Relaxed surfaces of Sc2Se3 (Fddd)

Miller indices refer to the conventional cell with roughly a = 7.7 Å, b = 10.8 Å, c = 23.0 Å. A slab's termination, or an adsorbate's site, needn't be the most stable one. Unless it was free, the lattice is the bulk crystal's, which may come from another functional.

A (010) slab (16 Sc and 24 Se atoms), relaxed in r2SCAN+rVV10:
40
Lattice="7.6781 0 0 -3.8391 11.4824 0 0 0 23.0509" pbc="T T F"
Se 6.608 1.044 7.115
Se -0.849 4.697 7.115
Se -0.857 8.633 7.419
Se 2.776 8.591 7.419
Se 2.956 1.048 7.454
Se 2.803 4.693 7.454
Sc 0.902 6.7 7.597
Sc 1.017 10.523 7.597
Sc 0.85 2.794 7.656
Sc 4.909 2.947 7.656
Sc -0.982 8.602 10.042
Sc 2.901 8.622 10.042
Sc 2.881 0.959 10.174
Se 0.974 2.863 10.242
Se 4.785 2.878 10.242
Sc 2.878 4.782 10.174
Se 0.975 6.709 10.188
Se 4.775 6.712 10.184
Se -2.855 10.512 10.184
Se 0.944 10.514 10.188
Se -0.974 8.62 12.809
Se 2.894 8.604 12.809
Se 2.855 0.971 12.867
Se 6.734 0.968 12.862
Se -0.975 4.773 12.862
Se 2.903 4.771 12.867
Sc 4.8 6.7 12.877
Sc -2.881 10.524 12.877
Sc 0.982 2.881 13.009
Sc 4.777 2.861 13.009
Sc 2.769 8.535 15.395
Sc -0.85 8.688 15.395
Sc 6.661 0.959 15.454
Sc -0.902 4.782 15.454
Se 0.857 2.85 15.632
Se 4.902 2.891 15.632
Se 4.875 6.789 15.596
Se -2.956 10.435 15.596
Se 0.849 6.785 15.936
Se 1.07 10.438 15.936

A (103) slab (32 Sc and 48 Se atoms), relaxed in r2SCAN+rVV10:
80
Lattice="10.8188 0 0 0 16.2632 0 0 0 23.1164" pbc="T T F"
Se 1.251 4.039 7.105
Se 4.159 12.171 7.105
Se 9.504 1.409 7.185
Se 6.724 9.54 7.185
Se 4.093 1.24 7.44
Se 1.316 9.372 7.44
Se 6.859 3.934 7.484
Se 9.525 6.748 7.483
Se 4.013 6.909 7.483
Se 9.369 12.066 7.484
Se 6.703 14.879 7.483
Se 1.396 15.04 7.483
Sc 6.896 1.35 7.641
Sc 9.494 3.985 7.637
Sc 9.332 9.482 7.641
Sc 6.734 12.116 7.637
Sc 1.304 1.422 7.657
Sc 1.413 6.652 7.668
Sc 4.106 9.554 7.657
Sc 3.997 14.783 7.668
Sc 6.758 4.076 10.141
Sc 4.099 6.74 10.121
Sc 9.47 12.208 10.141
Sc 1.31 14.872 10.121
Se 1.375 1.333 10.243
Se 6.763 1.323 10.224
Sc 4.068 1.355 10.151
Se 9.474 4.084 10.248
Se 6.781 6.758 10.228
Sc 9.451 6.764 10.19
Sc 1.342 9.487 10.151
Se 4.034 9.464 10.243
Se 9.466 9.455 10.224
Se 6.754 12.216 10.248
Sc 6.777 14.895 10.19
Se 9.447 14.889 10.228
Se 4.083 4.043 10.258
Se 1.355 6.771 10.252
Se 1.327 12.174 10.258
Se 4.055 14.903 10.252
Se 4.034 1.337 12.873
Se 9.466 1.346 12.892
Se 1.355 4.03 12.864
Se 6.781 4.043 12.889
Sc 9.451 4.038 12.926
Se 9.474 6.717 12.869
Se 4.083 6.758 12.858
Se 1.375 9.468 12.873
Se 6.763 9.478 12.892
Se 4.055 12.161 12.864
Sc 6.777 12.169 12.926
Se 9.447 12.175 12.889
Se 6.754 14.849 12.869
Se 1.327 14.89 12.858
Sc 1.342 1.314 12.965
Sc 4.099 4.061 12.996
Sc 6.758 6.725 12.975
Sc 4.068 9.446 12.965
Sc 1.31 12.192 12.996
Sc 9.47 14.856 12.975
Sc 1.413 4.149 15.449
Sc 3.997 12.281 15.449
Sc 4.106 1.247 15.46
Sc 9.332 1.319 15.476
Sc 9.494 6.817 15.479
Sc 1.304 9.379 15.46
Sc 6.896 9.451 15.476
Sc 6.734 14.948 15.479
Se 4.013 3.892 15.633
Se 9.525 4.053 15.634
Se 6.859 6.867 15.632
Se 1.396 12.024 15.633
Se 6.703 12.185 15.634
Se 9.369 14.999 15.632
Se 1.316 1.429 15.676
Se 4.093 9.561 15.676
Se 6.724 1.261 15.931
Se 9.504 9.393 15.931
Se 1.251 6.762 16.011
Se 4.159 14.893 16.011

A (102) slab (32 Sc and 48 Se atoms), relaxed in r2SCAN+rVV10:
80
Lattice="10.8188 0 0 5.4094 13.813 0 0 0 27.2164" pbc="T T F"
Se 15.115 11.999 6.96
Se 9.243 12.277 7.427
Sc 6.656 11.961 7.763
Se 6.793 9.452 7.946
Se 12.13 9.66 7.991
Sc 4.094 9.748 8.111
Sc 9.389 9.779 8.201
Se 3.983 7.123 8.573
Se 9.527 7.118 8.632
Se 12.034 4.421 8.658
Sc 12.217 7.076 8.799
Se 6.852 4.428 9.125
Se 9.499 1.874 9.332
Sc 9.472 4.491 9.286
Se 4.062 1.89 9.55
Sc 6.899 1.924 9.734
Sc 1.269 2.077 9.762
Sc 9.436 13.07 9.983
Se 12.147 13.037 10.082
Se 6.728 13.198 10.09
Sc 12.181 10.366 10.619
Se 4.042 10.311 10.676
Se 9.489 10.358 10.716
Sc 4.087 7.643 11.148
Se 6.785 7.683 11.256
Sc 9.467 7.717 11.284
Se 12.174 7.728 11.311
Sc 6.765 5.045 11.723
Se 4.079 5.029 11.822
Se 9.484 5.088 11.831
Sc 4.066 2.357 12.209
Se 1.372 2.374 12.322
Se 6.761 2.361 12.285
Se 9.456 13.54 12.685
Sc 12.17 13.519 12.737
Sc 6.754 13.489 12.78
Se 14.87 13.527 12.815
Se 12.194 10.909 13.279
Sc 14.888 10.885 13.327
Se 6.741 10.885 13.383
Se 4.078 8.206 13.834
Sc 6.749 8.205 13.89
Se 9.443 8.181 13.938
Sc 4.065 5.601 14.436
Se 6.768 5.563 14.401
Se 12.181 5.55 14.531
Sc 9.468 5.571 14.48
Se 4.037 2.903 14.895
Se 9.467 2.916 14.932
Sc 1.343 2.92 15.007
Se 1.331 0.248 15.394
Se 6.745 0.189 15.385
Sc 9.463 0.232 15.493
Se 9.464 11.362 15.905
Sc 12.17 11.373 15.932
Se 14.853 11.407 15.96
Sc 6.732 11.447 16.068
Se 12.148 8.732 16.501
Se 6.777 8.779 16.541
Sc 9.457 8.724 16.598
Se 4.091 5.892 17.127
Se 9.491 6.053 17.134
Sc 12.202 6.02 17.233
Sc 4.14 3.2 17.455
Sc 9.329 3.353 17.483
Se 1.347 3.387 17.667
Sc 6.756 0.786 17.93
Se 6.729 3.403 17.885
Se 9.376 0.849 18.091
Sc 9.42 12.014 18.417
Se 4.195 0.856 18.558
Se 6.836 11.967 18.643
Se 12.111 11.972 18.584
Sc 12.248 9.312 19.015
Sc 6.725 9.342 19.105
Se 9.507 9.431 19.226
Se 4.026 9.638 19.27
Sc 4.163 7.129 19.454
Se 12.395 6.813 19.789
Se 6.522 7.091 20.256
